Relaxed structures: Cmc21 K2Se3(110) on P-3m1 HfSe2(0001)

1 cell of K2Se3(110) on 4 of HfSe2(0001), with [1-10] along [1-100]; the film is strained by +1.1% and −0.9% in the plane and +0.0% along its normal. The learned potential PET-MAD placed the film on the substrate, for up to three pairs of terminations. DFT then relaxed up to 6 Å on each side of the interface, with the rest of the substrate held and the rest of the film rigid, and the same atoms of each slab alone.

The interface (16 Hf, 16 K and 56 Se atoms), relaxed in r2SCAN+rVV10:
88
Lattice="0 6.5034 0 -7.5095 0 0 0 0 61.44" pbc="T T F"
Se -5.635 1.083 6.669
Se -1.88 1.083 6.669
Se -3.757 4.334 6.669
Se -0.003 4.334 6.669
Hf -5.636 3.245 8.223
Hf -1.881 3.245 8.223
Hf -3.759 6.497 8.223
Hf -0.004 6.497 8.223
Se -3.756 2.17 9.774
Se -0.002 2.17 9.774
Se -5.634 5.422 9.774
Se -1.879 5.422 9.774
Se -5.632 1.084 12.88
Se -1.877 1.084 12.88
Se -3.755 4.336 12.88
Se 0 4.336 12.88
Hf -3.755 0 14.435
Hf 0 0 14.435
Hf -5.632 3.252 14.435
Hf -1.877 3.252 14.435
Se -3.755 2.168 15.991
Se 0 2.168 15.991
Se -5.632 5.419 15.991
Se -1.877 5.419 15.991
Se -5.632 1.084 19.071
Se -1.877 1.084 19.071
Se -3.755 4.336 19.071
Se 0 4.336 19.071
Hf -3.755 0 20.626
Hf 0 0 20.626
Hf -5.632 3.252 20.626
Hf -1.877 3.252 20.626
Se -3.755 2.168 22.181
Se 0 2.168 22.181
Se -5.632 5.419 22.181
Se -1.877 5.419 22.181
Se -5.636 1.073 25.279
Se -1.891 1.071 25.28
Se -3.759 4.338 25.275
Se -0.017 4.33 25.27
Hf -3.766 0.002 26.846
Hf -1.899 3.244 26.828
Hf -5.641 3.25 26.821
Hf -0.006 6.492 26.818
Se -3.772 2.174 28.405
Se -0.014 2.16 28.377
Se -5.636 5.418 28.391
Se -1.882 5.42 28.416
K -7.315 4.236 31.136
Se -6.421 1.033 31.263
Se -4.977 6.099 32.446
K -1.664 0.526 33.066
Se -2.504 3.792 33.095
K -5.316 2.244 34.268
Se -6.28 5.423 34.309
Se -1.113 3.169 34.937
Se -2.506 1.62 36.13
K -3.614 4.888 36.247
K -7.394 6.335 37.273
Se -6.25 3.132 37.365
Se -4.881 1.551 38.541
K -1.553 2.507 39.219
Se -2.487 5.823 39.305
Se -6.269 0.889 40.373
K -5.3 4.176 40.439
Se -1.1 5.109 41.127
Se -2.502 3.565 42.299
K -3.638 0.352 42.389
K -7.394 1.765 43.414
Se -6.25 5.066 43.506
Se -4.881 3.484 44.682
Se -2.487 1.252 45.446
K -1.553 4.44 45.36
Se -6.269 2.822 46.514
K -5.3 6.109 46.58
Se -1.1 0.539 47.268
Se -2.502 5.499 48.44
K -3.638 2.285 48.53
Se -6.25 0.495 49.647
K -7.394 3.698 49.555
Se -4.895 5.425 50.859
Se -2.5 3.159 51.544
K -1.58 6.372 51.53
K -5.428 1.628 52.671
Se -6.272 4.83 52.72
Se -1.298 2.424 53.476
K -3.485 4.533 54.551
Se -2.889 1.246 54.768

The strained slab of Cmc21 K2Se3(110) alone (16 K and 24 Se atoms), relaxed in r2SCAN+rVV10:
40
Lattice="0 6.5034 0 -7.5095 0 0 0 0 38.4" pbc="T T F"
Se -6.588 0.863 7.375
K -7.248 4.08 7.555
Se -5.028 6.122 8.643
K -1.661 0.49 9.422
Se -2.519 3.787 9.406
K -5.321 2.212 10.564
Se -6.258 5.441 10.567
Se -1.112 3.16 11.241
Se -2.509 1.612 12.435
K -3.621 4.869 12.554
K -7.398 6.3 13.568
Se -6.254 3.097 13.66
Se -4.884 1.516 14.836
K -1.557 2.472 15.514
Se -2.491 5.787 15.599
Se -6.273 0.854 16.667
K -5.304 4.141 16.733
Se -1.104 5.074 17.422
Se -2.506 3.53 18.593
K -3.642 0.317 18.683
K -7.398 1.73 19.709
Se -6.254 5.031 19.801
Se -4.884 3.449 20.977
Se -2.491 1.217 21.741
K -1.557 4.405 21.655
Se -6.273 2.787 22.808
K -5.304 6.074 22.875
Se -1.104 0.504 23.563
Se -2.506 5.464 24.735
K -3.642 2.25 24.824
K -7.398 3.663 25.85
Se -6.254 0.46 25.942
Se -4.899 5.39 27.154
Se -2.504 3.124 27.839
K -1.583 6.337 27.825
K -5.432 1.593 28.966
Se -6.276 4.795 29.014
Se -1.302 2.389 29.77
K -3.488 4.497 30.846
Se -2.893 1.21 31.063
